Relaxed point defects in BaLuScTe4 (Pnma)

Each is one defect in a periodic cell, named by the atoms that it adds and removes. Nearby atoms may have rearranged, and its site needn't be the most stable one. Unless it was free, the lattice is the bulk crystal's, which may come from another functional.

One Te vacancy (Ba12Lu12Sc12Te47, charge +2), relaxed in r2SCAN+rVV10:
83
Lattice="0 -13.0088 0 -13.4629 0 0 0 0 -15.7636" pbc="T T T"
Te -5.051 -11.927 -15.285
Te -5.058 -7.586 -15.279
Te -5.057 -3.27 -15.276
Te -1.196 -11.924 -14.626
Te -1.194 -7.593 -14.632
Te -1.194 -3.246 -14.633
Lu -7.861 -11.925 -14.216
Lu -7.865 -7.595 -14.189
Lu -7.863 -3.241 -14.193
Sc -12.748 -9.752 -14.088
Sc -12.744 -5.415 -14.088
Sc -12.747 -1.077 -14.088
Te -10.804 -11.924 -13.389
Te -10.809 -7.583 -13.409
Te -10.807 -3.256 -13.407
Ba -3.521 -9.773 -13.06
Ba -3.485 -5.428 -13.102
Ba -3.52 -1.078 -13.064
Te -7.1 -5.417 -12.299
Te -7.155 -9.812 -12.205
Te -7.159 -1.027 -12.2
Te -0.41 -9.752 -11.348
Te -0.347 -5.422 -11.343
Te -0.411 -1.091 -11.348
Ba -10.345 -9.7 -10.678
Ba -10.343 -1.141 -10.676
Ba -10.261 -5.422 -10.636
Te -3.976 -7.494 -10.29
Te -3.977 -3.351 -10.293
Te -4.163 -11.928 -10.241
Sc -5.808 -9.499 -9.672
Sc -5.807 -1.346 -9.67
Sc -6.037 -5.423 -9.59
Lu -1.104 -11.925 -9.428
Lu -1.025 -7.57 -9.395
Lu -1.029 -3.273 -9.395
Te -7.925 -7.616 -9.037
Te -7.927 -3.227 -9.039
Te -11.657 -11.928 -8.38
Te -11.715 -7.592 -8.315
Te -11.718 -3.261 -8.316
Te -1.693 -9.759 -7.447
Te -1.682 -5.423 -7.416
Te -1.693 -1.082 -7.448
Te -5.666 -9.864 -6.835
Te -5.664 -0.984 -6.832
Te -5.549 -5.424 -6.748
Lu -12.35 -1.076 -6.35
Lu -12.349 -9.773 -6.348
Lu -12.342 -5.428 -6.322
Sc -7.474 -7.583 -6.166
Sc -7.475 -3.261 -6.168
Sc -7.478 -11.927 -5.883
Te -9.407 -9.777 -5.484
Te -9.395 -5.422 -5.495
Te -9.406 -1.069 -5.487
Ba -3.206 -11.926 -5.174
Ba -3.223 -7.611 -5.173
Ba -3.225 -3.237 -5.174
Te -13.09 -11.93 -4.438
Te -13.088 -7.607 -4.436
Te -13.087 -3.241 -4.439
Te -6.351 -7.617 -3.461
Te -6.351 -3.236 -3.46
Te -6.335 -11.937 -3.377
Ba -9.988 -11.924 -2.655
Ba -9.936 -7.585 -2.707
Ba -9.94 -3.257 -2.706
Te -2.683 -9.764 -2.392
Te -2.689 -5.426 -2.401
Te -2.682 -1.086 -2.392
Sc -0.747 -11.934 -1.714
Sc -0.746 -7.592 -1.722
Sc -0.746 -3.271 -1.724
Lu -5.625 -5.429 -1.555
Lu -5.598 -9.729 -1.488
Lu -5.592 -1.128 -1.483
Te -12.293 -9.756 -1.16
Te -12.287 -5.427 -1.168
Te -12.294 -1.096 -1.16
Te -8.419 -9.754 -0.426
Te -8.42 -5.422 -0.424
Te -8.419 -1.086 -0.429

One Ba vacancy (Ba11Lu12Sc12Te48, charge -2), relaxed in r2SCAN+rVV10:
83
Lattice="0 -13.0088 0 -13.4629 0 0 0 0 -15.7636" pbc="T T T"
Te -5.054 -11.927 -15.297
Te -5.046 -7.588 -15.31
Te -5.045 -3.256 -15.314
Te -1.177 -11.922 -14.635
Te -1.185 -7.577 -14.603
Te -1.186 -3.261 -14.603
Lu -7.86 -11.918 -14.236
Lu -7.851 -7.58 -14.24
Lu -7.851 -3.248 -14.242
Sc -12.739 -9.752 -14.06
Sc -12.741 -1.073 -14.061
Sc -12.736 -5.412 -14.045
Te -10.793 -11.924 -13.376
Te -10.79 -7.587 -13.377
Te -10.789 -3.251 -13.377
Ba -3.523 -9.764 -13.048
Ba -3.53 -5.426 -13.035
Ba -3.522 -1.086 -13.048
Te -7.118 -9.747 -12.319
Te -7.119 -5.414 -12.314
Te -7.121 -1.082 -12.316
Te -0.379 -9.76 -11.34
Te -0.385 -5.42 -11.312
Te -0.378 -1.081 -11.336
Ba -10.26 -9.756 -10.606
Ba -10.27 -5.423 -10.609
Ba -10.261 -1.087 -10.605
Te -4.069 -11.928 -10.292
Te -4.064 -7.593 -10.275
Te -4.065 -3.254 -10.276
Sc -6.007 -9.766 -9.568
Sc -5.994 -5.423 -9.575
Sc -6.006 -1.083 -9.566
Lu -1.139 -11.923 -9.382
Lu -1.127 -7.62 -9.372
Lu -1.127 -3.225 -9.37
Te -7.924 -7.577 -9.054
Te -7.925 -3.265 -9.054
Te -7.931 -11.925 -9.031
Te -11.762 -11.927 -8.362
Te -11.765 -7.586 -8.34
Te -11.764 -3.264 -8.338
Te -1.714 -9.796 -7.42
Te -1.706 -5.424 -7.39
Te -1.712 -1.042 -7.421
Te -5.533 -9.777 -6.755
Te -5.533 -1.067 -6.753
Te -5.518 -5.423 -6.727
Lu -12.375 -9.781 -6.356
Lu -12.373 -1.066 -6.357
Lu -12.347 -5.428 -6.337
Sc -7.404 -11.924 -6.162
Sc -7.433 -7.619 -6.206
Sc -7.433 -3.221 -6.205
Te -9.402 -9.752 -5.522
Te -9.39 -5.421 -5.507
Te -9.401 -1.09 -5.522
Ba -3.196 -7.749 -5.139
Ba -3.196 -3.094 -5.142
Te -13.045 -11.928 -4.433
Te -13.077 -7.605 -4.426
Te -13.073 -3.245 -4.425
Te -6.346 -11.925 -3.462
Te -6.351 -7.601 -3.457
Te -6.351 -3.252 -3.458
Ba -9.915 -11.921 -2.756
Ba -9.937 -7.594 -2.745
Ba -9.937 -3.242 -2.744
Te -2.662 -5.427 -2.42
Te -2.657 -9.753 -2.303
Te -2.657 -1.097 -2.304
Sc -0.769 -11.933 -1.784
Sc -0.745 -7.622 -1.7
Sc -0.748 -3.238 -1.701
Lu -5.597 -9.782 -1.566
Lu -5.586 -5.427 -1.56
Lu -5.597 -1.061 -1.57
Te -12.264 -9.765 -1.143
Te -12.274 -5.425 -1.138
Te -12.266 -1.085 -1.145
Te -8.418 -9.749 -0.461
Te -8.412 -5.418 -0.479
Te -8.418 -1.084 -0.462

One Lu vacancy (Ba12Lu11Sc12Te48, charge -3), relaxed in r2SCAN+rVV10:
83
Lattice="0 -13.0088 0 -13.4629 0 0 0 0 -15.7636" pbc="T T T"
Te -5.075 -11.932 -15.295
Te -5.028 -7.579 -15.31
Te -5.029 -3.269 -15.311
Te -1.234 -11.92 -14.64
Te -1.192 -7.599 -14.607
Te -1.191 -3.237 -14.607
Lu -7.849 -7.685 -14.236
Lu -7.85 -3.158 -14.234
Sc -12.746 -5.413 -14.065
Sc -12.716 -9.836 -14.038
Sc -12.716 -0.986 -14.04
Te -10.839 -11.92 -13.375
Te -10.808 -7.586 -13.387
Te -10.81 -3.251 -13.385
Ba -3.606 -9.78 -13.054
Ba -3.602 -1.066 -13.056
Ba -3.539 -5.427 -13.04
Te -7.095 -9.775 -12.301
Te -7.123 -5.422 -12.332
Te -7.096 -1.059 -12.301
Te -0.428 -9.741 -11.329
Te -0.383 -5.415 -11.326
Te -0.428 -1.09 -11.33
Ba -10.213 -9.772 -10.67
Ba -10.215 -1.066 -10.671
Ba -10.242 -5.421 -10.637
Te -4.048 -7.573 -10.253
Te -4.049 -3.269 -10.256
Te -4.058 -11.925 -10.248
Sc -6.051 -9.738 -9.693
Sc -6.05 -1.102 -9.695
Sc -6.024 -5.419 -9.623
Lu -1.141 -11.92 -9.426
Lu -1.131 -7.584 -9.412
Lu -1.131 -3.244 -9.415
Te -7.933 -11.924 -9.014
Te -7.936 -7.563 -9
Te -7.938 -3.271 -9.001
Te -11.772 -11.927 -8.36
Te -11.763 -7.595 -8.355
Te -11.764 -3.25 -8.357
Te -1.679 -9.754 -7.408
Te -1.672 -5.415 -7.406
Te -1.678 -1.08 -7.407
Te -5.534 -9.755 -6.771
Te -5.53 -5.422 -6.754
Te -5.533 -1.089 -6.771
Lu -12.316 -9.763 -6.348
Lu -12.312 -5.422 -6.348
Lu -12.315 -1.084 -6.349
Sc -7.438 -11.926 -6.174
Sc -7.433 -7.599 -6.156
Sc -7.431 -3.243 -6.159
Te -9.392 -9.762 -5.484
Te -9.385 -5.42 -5.487
Te -9.391 -1.078 -5.483
Ba -3.219 -11.924 -5.158
Ba -3.21 -7.59 -5.159
Ba -3.209 -3.249 -5.158
Te -13.05 -11.929 -4.429
Te -13.061 -7.588 -4.432
Te -13.054 -3.257 -4.427
Te -6.328 -11.929 -3.469
Te -6.307 -7.603 -3.458
Te -6.305 -3.251 -3.46
Ba -9.897 -7.593 -2.685
Ba -9.893 -3.244 -2.686
Ba -9.878 -11.92 -2.626
Te -2.678 -9.749 -2.407
Te -2.67 -5.424 -2.393
Te -2.677 -1.099 -2.408
Sc -0.749 -11.935 -1.714
Sc -0.739 -7.617 -1.698
Sc -0.739 -3.243 -1.698
Lu -5.638 -5.428 -1.531
Lu -5.679 -1.038 -1.452
Lu -5.679 -9.819 -1.447
Te -12.284 -5.424 -1.151
Te -12.292 -9.766 -1.145
Te -12.291 -1.084 -1.147
Te -8.445 -9.752 -0.458
Te -8.446 -1.086 -0.455
Te -8.417 -5.422 -0.423

One Sc vacancy (Ba12Lu12Sc11Te48, charge -3), relaxed in r2SCAN+rVV10:
83
Lattice="0 -13.0088 0 -13.4629 0 0 0 0 -15.7636" pbc="T T T"
Te -5.021 -11.927 -15.254
Te -5.03 -7.611 -15.312
Te -5.032 -3.234 -15.312
Te -1.189 -11.92 -14.63
Te -1.191 -7.591 -14.613
Te -1.189 -3.241 -14.613
Lu -7.84 -11.916 -14.221
Lu -7.832 -7.602 -14.242
Lu -7.836 -3.234 -14.242
Sc -12.729 -9.75 -14.064
Sc -12.729 -1.067 -14.064
Sc -12.736 -5.41 -14.047
Te -10.791 -11.921 -13.378
Te -10.791 -7.588 -13.377
Te -10.793 -3.246 -13.377
Ba -3.538 -9.758 -13.004
Ba -3.542 -5.423 -13.041
Ba -3.538 -1.088 -13.005
Te -7.1 -9.735 -12.323
Te -7.119 -5.417 -12.324
Te -7.099 -1.094 -12.326
Te -0.364 -9.764 -11.335
Te -0.385 -5.418 -11.339
Te -0.366 -1.07 -11.335
Ba -10.199 -9.784 -10.572
Ba -10.245 -5.421 -10.601
Ba -10.198 -1.057 -10.573
Te -4.035 -11.925 -10.251
Te -4.068 -7.587 -10.292
Te -4.068 -3.256 -10.291
Sc -5.995 -5.422 -9.57
Sc -6.045 -9.824 -9.498
Sc -6.041 -1.021 -9.5
Lu -1.101 -11.921 -9.384
Lu -1.147 -7.599 -9.42
Lu -1.142 -3.235 -9.418
Te -7.917 -11.923 -9.017
Te -7.924 -7.574 -9.039
Te -7.923 -3.264 -9.041
Te -11.788 -7.58 -8.364
Te -11.785 -3.261 -8.363
Te -11.754 -11.924 -8.32
Te -1.661 -9.749 -7.412
Te -1.681 -5.418 -7.434
Te -1.659 -1.085 -7.412
Te -5.521 -9.669 -6.738
Te -5.585 -5.421 -6.727
Te -5.521 -1.172 -6.738
Lu -12.274 -9.734 -6.317
Lu -12.31 -5.421 -6.345
Lu -12.271 -1.105 -6.316
Sc -7.466 -7.666 -6.169
Sc -7.466 -3.172 -6.17
Te -9.452 -9.66 -5.468
Te -9.397 -5.419 -5.5
Te -9.452 -1.179 -5.464
Ba -3.35 -11.923 -5.233
Ba -3.25 -7.582 -5.19
Ba -3.249 -3.259 -5.188
Te -13.109 -11.924 -4.449
Te -13.137 -7.561 -4.428
Te -13.139 -3.278 -4.43
Te -6.325 -11.929 -3.472
Te -6.352 -7.59 -3.418
Te -6.352 -3.26 -3.42
Ba -9.821 -11.922 -2.908
Ba -9.949 -7.578 -2.759
Ba -9.949 -3.255 -2.757
Te -2.666 -9.764 -2.398
Te -2.677 -5.424 -2.368
Te -2.668 -1.08 -2.397
Sc -0.724 -11.934 -1.741
Sc -0.737 -7.613 -1.719
Sc -0.739 -3.245 -1.719
Lu -5.621 -9.833 -1.569
Lu -5.625 -1.017 -1.569
Lu -5.615 -5.426 -1.523
Te -12.261 -9.771 -1.157
Te -12.262 -1.076 -1.156
Te -12.289 -5.425 -1.137
Te -8.43 -9.764 -0.467
Te -8.429 -5.42 -0.451
Te -8.432 -1.069 -0.463

One interstitial Te atom (Ba12Lu12Sc12Te49, charge -2), relaxed in r2SCAN+rVV10:
85
Lattice="0 -13.0088 0 -13.4629 0 0 0 0 -15.7636" pbc="T T T"
Te -4.962 -3.259 -15.464
Te -5.07 -11.897 -15.367
Te -5.068 -7.624 -15.371
Te -1.17 -11.907 -14.67
Te -1.168 -7.597 -14.666
Te -1.161 -3.251 -14.651
Lu -7.92 -11.858 -14.35
Lu -7.917 -7.64 -14.353
Sc -12.74 -9.75 -14.1
Sc -12.701 -5.394 -14.059
Sc -12.705 -1.094 -14.059
Lu -7.591 -3.247 -13.962
Te -10.843 -11.897 -13.428
Te -10.843 -7.608 -13.43
Te -10.741 -3.248 -13.389
Ba -3.474 -5.519 -13.209
Ba -3.472 -0.992 -13.218
Ba -3.536 -9.759 -13.056
Te -7.099 -9.751 -12.395
Te -7.396 -5.754 -12.293
Te -7.4 -0.743 -12.295
Te -5.312 -3.247 -11.736
Te -0.371 -9.756 -11.362
Te -0.436 -5.374 -11.34
Te -0.437 -1.13 -11.343
Ba -10.196 -9.756 -10.642
Ba -10.323 -5.437 -10.6
Ba -10.321 -1.07 -10.595
Te -4.053 -11.962 -10.332
Te -4.052 -7.556 -10.329
Sc -6.023 -9.755 -9.651
Sc -5.936 -5.247 -9.694
Sc -5.934 -1.256 -9.697
Lu -1.138 -11.92 -9.446
Lu -1.139 -7.592 -9.446
Lu -1.089 -3.252 -9.297
Te -7.894 -11.929 -9.059
Te -7.897 -7.581 -9.059
Te -8.02 -3.253 -9.013
Te -3.929 -3.253 -8.857
Te -11.761 -11.903 -8.367
Te -11.764 -7.615 -8.367
Te -11.751 -3.257 -8.29
Te -1.702 -9.755 -7.444
Te -1.582 -0.97 -7.352
Te -1.582 -5.536 -7.35
Te -5.544 -9.758 -6.789
Te -5.633 -5.511 -6.72
Te -5.635 -1 -6.721
Lu -12.348 -9.762 -6.377
Lu -12.283 -5.448 -6.323
Lu -12.282 -1.059 -6.325
Sc -7.503 -11.879 -6.222
Sc -7.504 -7.634 -6.222
Sc -7.453 -3.254 -6.205
Te -9.444 -9.758 -5.461
Te -9.386 -5.429 -5.484
Te -9.385 -1.078 -5.482
Ba -3.248 -3.255 -5.306
Ba -3.244 -11.919 -5.187
Ba -3.243 -7.599 -5.185
Te -13.071 -11.906 -4.432
Te -13.069 -7.614 -4.434
Te -13.068 -3.253 -4.441
Te -6.37 -11.925 -3.487
Te -6.376 -7.608 -3.484
Te -6.345 -3.258 -3.501
Ba -9.933 -11.968 -2.728
Ba -9.936 -7.539 -2.729
Ba -9.911 -3.25 -2.717
Te -2.666 -9.762 -2.414
Te -2.681 -5.429 -2.436
Te -2.68 -1.088 -2.435
Sc -0.752 -3.265 -1.762
Sc -0.73 -11.948 -1.748
Sc -0.732 -7.589 -1.748
Lu -5.609 -9.767 -1.609
Lu -5.654 -5.435 -1.586
Lu -5.651 -1.082 -1.581
Te -12.28 -9.76 -1.19
Te -12.284 -5.413 -1.163
Te -12.281 -1.102 -1.163
Te -8.453 -9.753 -0.591
Te -8.408 -5.349 -0.426
Te -8.405 -1.153 -0.419

One interstitial Ba atom (Ba13Lu12Sc12Te48, charge +2), loosely relaxed in r2SCAN+rVV10:
85
Lattice="0 -13.0088 0 -13.4629 0 0 0 0 -15.7636" pbc="T T T"
Ba -2.655 -1.081 -15.691
Te -5.111 -11.964 -15.292
Te -4.962 -7.59 -15.304
Te -5.111 -3.212 -15.287
Te -1.014 -11.691 -14.559
Te -1.157 -7.583 -14.612
Te -1.019 -3.475 -14.561
Lu -7.898 -11.909 -14.184
Lu -7.756 -7.581 -14.233
Lu -7.898 -3.254 -14.176
Sc -12.618 -9.608 -14.003
Sc -12.616 -5.55 -14.001
Sc -12.627 -1.074 -14
Te -10.783 -11.91 -13.34
Te -10.663 -7.584 -13.321
Te -10.785 -3.257 -13.341
Ba -3.516 -9.775 -12.994
Ba -3.516 -5.411 -12.993
Ba -3.722 -1.093 -12.52
Te -7.082 -9.759 -12.305
Te -7.078 -5.405 -12.301
Te -7.165 -1.076 -12.249
Te -0.418 -1.083 -11.354
Te -0.345 -9.752 -11.332
Te -0.343 -5.422 -11.33
Ba -10.234 -9.762 -10.574
Ba -10.234 -5.413 -10.573
Ba -10.269 -1.083 -10.558
Te -4.056 -7.589 -10.262
Te -4.081 -11.878 -10.085
Te -4.082 -3.301 -10.079
Sc -6.019 -9.713 -9.572
Sc -6.019 -5.466 -9.57
Sc -6.09 -1.082 -9.462
Lu -1.086 -11.905 -9.398
Lu -1.099 -7.587 -9.443
Lu -1.087 -3.266 -9.396
Te -7.94 -11.901 -9.018
Te -7.946 -7.588 -9.023
Te -7.938 -3.272 -9.018
Te -11.755 -7.588 -8.36
Te -11.755 -11.922 -8.335
Te -11.756 -3.256 -8.336
Te -1.67 -9.717 -7.45
Te -1.669 -5.457 -7.45
Te -1.67 -1.081 -7.432
Te -5.595 -9.716 -6.732
Te -5.594 -5.463 -6.731
Te -5.594 -1.086 -6.667
Lu -12.333 -9.725 -6.373
Lu -12.332 -5.451 -6.373
Lu -12.323 -1.086 -6.368
Sc -7.508 -11.901 -6.18
Sc -7.504 -7.588 -6.171
Sc -7.507 -3.277 -6.18
Te -9.422 -9.752 -5.496
Te -9.421 -5.423 -5.498
Te -9.408 -1.083 -5.481
Ba -3.258 -11.832 -5.335
Ba -3.255 -3.347 -5.339
Ba -3.205 -7.589 -5.189
Te -13.074 -11.904 -4.479
Te -13.076 -3.274 -4.477
Te -13.07 -7.587 -4.426
Te -6.389 -11.856 -3.472
Te -6.385 -3.33 -3.473
Te -6.331 -7.588 -3.448
Te -2.748 -1.091 -2.958
Ba -9.958 -11.918 -2.73
Ba -9.867 -7.584 -2.745
Ba -9.958 -3.253 -2.731
Te -2.668 -9.753 -2.401
Te -2.67 -5.432 -2.405
Sc -0.603 -11.705 -1.837
Sc -0.611 -3.484 -1.84
Sc -0.722 -7.594 -1.726
Lu -5.863 -1.09 -1.675
Lu -5.611 -9.733 -1.529
Lu -5.61 -5.445 -1.524
Te -12.191 -9.686 -1.132
Te -12.192 -5.492 -1.131
Te -12.446 -1.088 -1.148
Te -8.404 -9.752 -0.433
Te -8.405 -5.415 -0.431
Te -8.542 -1.083 -0.422

One interstitial Lu atom (Ba12Lu13Sc12Te48, charge +3), loosely relaxed in r2SCAN+rVV10:
85
Lattice="0 -13.0088 0 -13.4629 0 0 0 0 -15.7636" pbc="T T T"
Lu -2.802 -1.078 -15.716
Te -5.001 -12.067 -15.325
Te -4.978 -7.589 -15.292
Te -4.998 -3.108 -15.319
Te -1.194 -11.935 -14.617
Te -1.19 -7.583 -14.608
Te -1.193 -3.232 -14.62
Lu -7.871 -11.942 -14.188
Lu -7.784 -7.582 -14.231
Lu -7.871 -3.232 -14.19
Sc -12.69 -9.664 -14.016
Sc -12.688 -5.493 -14.014
Sc -12.64 -1.075 -14.033
Te -10.795 -11.909 -13.384
Te -10.747 -7.583 -13.396
Te -10.796 -3.261 -13.384
Ba -3.549 -9.777 -12.979
Ba -3.547 -5.407 -12.978
Ba -3.638 -1.095 -12.473
Te -7.089 -9.773 -12.319
Te -7.085 -5.395 -12.314
Te -7.131 -1.082 -12.253
Te -0.379 -9.774 -11.359
Te -0.379 -5.395 -11.359
Te -0.361 -1.08 -11.33
Ba -10.25 -9.759 -10.602
Ba -10.25 -5.418 -10.6
Ba -10.265 -1.083 -10.571
Te -4.066 -7.59 -10.259
Te -4.08 -11.872 -10.07
Te -4.079 -3.307 -10.06
Sc -6.03 -9.717 -9.562
Sc -6.029 -5.463 -9.559
Sc -6.076 -1.083 -9.454
Lu -1.084 -11.913 -9.387
Lu -1.116 -7.582 -9.445
Lu -1.081 -3.255 -9.386
Te -7.942 -11.905 -9.023
Te -7.955 -7.588 -9.023
Te -7.94 -3.269 -9.023
Te -11.77 -7.589 -8.375
Te -11.75 -11.913 -8.332
Te -11.748 -3.267 -8.333
Te -1.675 -9.72 -7.446
Te -1.671 -5.448 -7.443
Te -1.671 -1.081 -7.415
Te -5.583 -9.72 -6.727
Te -5.583 -5.459 -6.723
Te -5.586 -1.084 -6.657
Lu -12.335 -9.723 -6.371
Lu -12.33 -5.453 -6.37
Lu -12.309 -1.087 -6.376
Sc -7.504 -11.896 -6.189
Sc -7.497 -7.589 -6.17
Sc -7.503 -3.28 -6.19
Te -9.417 -9.746 -5.486
Te -9.415 -5.427 -5.487
Te -9.397 -1.083 -5.48
Ba -3.242 -11.847 -5.3
Ba -3.243 -3.33 -5.3
Ba -3.189 -7.588 -5.183
Te -13.089 -11.918 -4.475
Te -13.093 -3.261 -4.473
Te -13.045 -7.586 -4.405
Te -6.352 -11.852 -3.478
Te -6.349 -3.332 -3.48
Te -6.308 -7.587 -3.444
Ba -9.941 -11.912 -2.744
Ba -9.872 -7.585 -2.713
Ba -9.944 -3.257 -2.744
Te -2.7 -1.088 -2.701
Te -2.643 -9.763 -2.401
Te -2.645 -5.42 -2.401
Sc -0.602 -11.771 -1.828
Sc -0.608 -3.417 -1.829
Sc -0.719 -7.594 -1.718
Lu -5.894 -1.089 -1.696
Lu -5.568 -9.729 -1.543
Lu -5.568 -5.447 -1.537
Te -12.351 -1.086 -1.169
Te -12.221 -9.729 -1.104
Te -12.222 -5.453 -1.105
Te -8.358 -9.788 -0.432
Te -8.36 -5.386 -0.435
Te -8.532 -1.082 -0.427

One interstitial Sc atom (Ba12Lu12Sc13Te48, charge +3), relaxed in r2SCAN+rVV10:
85
Lattice="0 -13.0088 0 -13.4629 0 0 0 0 -15.7636" pbc="T T T"
Sc -2.852 -1.08 -15.703
Te -4.984 -12.075 -15.333
Te -4.981 -7.588 -15.289
Te -4.984 -3.099 -15.325
Te -1.226 -11.997 -14.64
Te -1.195 -7.584 -14.609
Te -1.226 -3.175 -14.646
Lu -7.869 -11.947 -14.191
Lu -7.787 -7.58 -14.231
Lu -7.869 -3.23 -14.195
Sc -12.645 -1.077 -14.054
Sc -12.698 -9.671 -14.02
Sc -12.697 -5.486 -14.018
Te -10.8 -11.907 -13.391
Te -10.757 -7.583 -13.405
Te -10.799 -3.265 -13.392
Ba -3.546 -9.781 -12.985
Ba -3.546 -5.402 -12.983
Ba -3.629 -1.096 -12.489
Te -7.088 -9.774 -12.322
Te -7.086 -5.392 -12.316
Te -7.128 -1.084 -12.256
Te -0.384 -9.781 -11.365
Te -0.384 -5.39 -11.364
Te -0.356 -1.082 -11.334
Ba -10.252 -9.759 -10.607
Ba -10.252 -5.418 -10.605
Ba -10.267 -1.082 -10.58
Te -4.067 -7.589 -10.265
Te -4.079 -11.873 -10.079
Te -4.078 -3.307 -10.069
Sc -6.029 -9.719 -9.561
Sc -6.028 -5.459 -9.558
Sc -6.07 -1.083 -9.458
Lu -1.085 -11.918 -9.389
Lu -1.12 -7.582 -9.446
Lu -1.082 -3.25 -9.387
Te -7.942 -11.906 -9.025
Te -7.953 -7.587 -9.027
Te -7.94 -3.266 -9.025
Te -11.773 -7.589 -8.376
Te -11.75 -11.912 -8.334
Te -11.748 -3.268 -8.334
Te -1.674 -9.725 -7.445
Te -1.673 -5.446 -7.444
Te -1.673 -1.08 -7.414
Te -5.575 -9.721 -6.724
Te -5.576 -5.458 -6.722
Te -5.583 -1.084 -6.658
Lu -12.335 -9.724 -6.369
Lu -12.332 -5.451 -6.369
Lu -12.309 -1.086 -6.377
Sc -7.5 -11.896 -6.191
Sc -7.493 -7.589 -6.173
Sc -7.498 -3.281 -6.192
Te -9.415 -9.745 -5.484
Te -9.412 -5.429 -5.487
Te -9.394 -1.083 -5.483
Ba -3.235 -11.856 -5.281
Ba -3.236 -3.32 -5.282
Ba -3.184 -7.588 -5.179
Te -13.089 -11.921 -4.469
Te -13.096 -3.257 -4.469
Te -13.047 -7.586 -4.405
Te -6.343 -11.854 -3.477
Te -6.336 -3.327 -3.479
Te -6.308 -7.585 -3.447
Ba -9.935 -3.261 -2.751
Ba -9.936 -11.909 -2.748
Ba -9.876 -7.585 -2.708
Te -2.692 -1.087 -2.614
Te -2.637 -9.767 -2.399
Te -2.638 -5.416 -2.397
Sc -0.608 -11.799 -1.815
Sc -0.613 -3.387 -1.816
Sc -0.718 -7.595 -1.715
Lu -5.885 -1.087 -1.685
Lu -5.56 -9.724 -1.548
Lu -5.56 -5.449 -1.541
Te -12.317 -1.085 -1.183
Te -12.229 -9.742 -1.101
Te -12.23 -5.44 -1.102
Te -8.348 -9.79 -0.434
Te -8.352 -5.383 -0.438
Te -8.528 -1.081 -0.43

Ba in place of one Lu atom (Ba13Lu11Sc12Te48, charge -1), loosely relaxed in r2SCAN+rVV10:
84
Lattice="0 -13.0088 0 -13.4629 0 0 0 0 -15.7636" pbc="T T T"
Te -4.881 -11.928 -15.424
Te -5.025 -7.582 -15.324
Te -5.021 -3.269 -15.325
Te -1.212 -11.921 -14.629
Te -1.21 -7.573 -14.615
Te -1.209 -3.261 -14.616
Lu -7.856 -7.549 -14.285
Lu -7.855 -3.281 -14.289
Ba -7.942 -11.921 -14.118
Sc -12.736 -5.412 -14.051
Sc -12.779 -9.743 -14.039
Sc -12.782 -1.077 -14.041
Te -10.801 -7.591 -13.386
Te -10.8 -3.244 -13.389
Te -11.073 -11.92 -13.146
Ba -3.565 -9.755 -13.03
Ba -3.544 -5.427 -13.02
Ba -3.564 -1.09 -13.03
Te -7.127 -5.415 -12.325
Te -7.05 -9.465 -12.189
Te -7.052 -1.367 -12.191
Te -0.443 -9.716 -11.315
Te -0.377 -5.417 -11.322
Te -0.44 -1.118 -11.312
Ba -10.251 -9.717 -10.575
Ba -10.251 -5.422 -10.621
Ba -10.249 -1.121 -10.577
Te -4.075 -11.924 -10.26
Te -4.041 -7.564 -10.222
Te -4.043 -3.278 -10.225
Sc -5.998 -9.72 -9.573
Sc -6.009 -5.42 -9.587
Sc -5.998 -1.118 -9.574
Lu -1.14 -11.919 -9.425
Lu -1.128 -7.571 -9.39
Lu -1.131 -3.267 -9.39
Te -7.912 -11.921 -9.059
Te -7.929 -7.555 -8.974
Te -7.929 -3.281 -8.975
Te -11.779 -11.928 -8.357
Te -11.772 -7.582 -8.332
Te -11.773 -3.264 -8.334
Te -1.691 -9.758 -7.413
Te -1.684 -5.42 -7.393
Te -1.689 -1.076 -7.415
Te -5.531 -9.759 -6.723
Te -5.524 -5.422 -6.743
Te -5.531 -1.086 -6.725
Lu -12.34 -9.769 -6.353
Lu -12.337 -1.081 -6.354
Lu -12.34 -5.425 -6.34
Sc -7.454 -11.926 -6.195
Sc -7.433 -7.588 -6.156
Sc -7.433 -3.255 -6.156
Te -9.396 -9.762 -5.515
Te -9.395 -5.419 -5.531
Te -9.395 -1.078 -5.514
Ba -3.193 -11.924 -5.159
Ba -3.198 -7.585 -5.162
Ba -3.198 -3.256 -5.162
Te -13.057 -11.93 -4.424
Te -13.09 -7.596 -4.438
Te -13.086 -3.251 -4.439
Te -6.33 -11.93 -3.485
Te -6.304 -7.575 -3.479
Te -6.306 -3.277 -3.477
Ba -9.96 -7.552 -2.796
Ba -9.961 -3.282 -2.795
Ba -9.906 -11.92 -2.715
Te -2.639 -9.747 -2.422
Te -2.651 -5.423 -2.392
Te -2.638 -1.1 -2.424
Sc -0.716 -11.933 -1.701
Sc -0.725 -7.605 -1.702
Sc -0.723 -3.254 -1.704
Lu -5.596 -9.763 -1.556
Lu -5.586 -5.427 -1.551
Lu -5.594 -1.089 -1.553
Te -12.267 -9.756 -1.129
Te -12.276 -5.426 -1.142
Te -12.265 -1.09 -1.13
Te -8.423 -9.601 -0.623
Te -8.422 -1.231 -0.623
Te -8.421 -5.419 -0.519
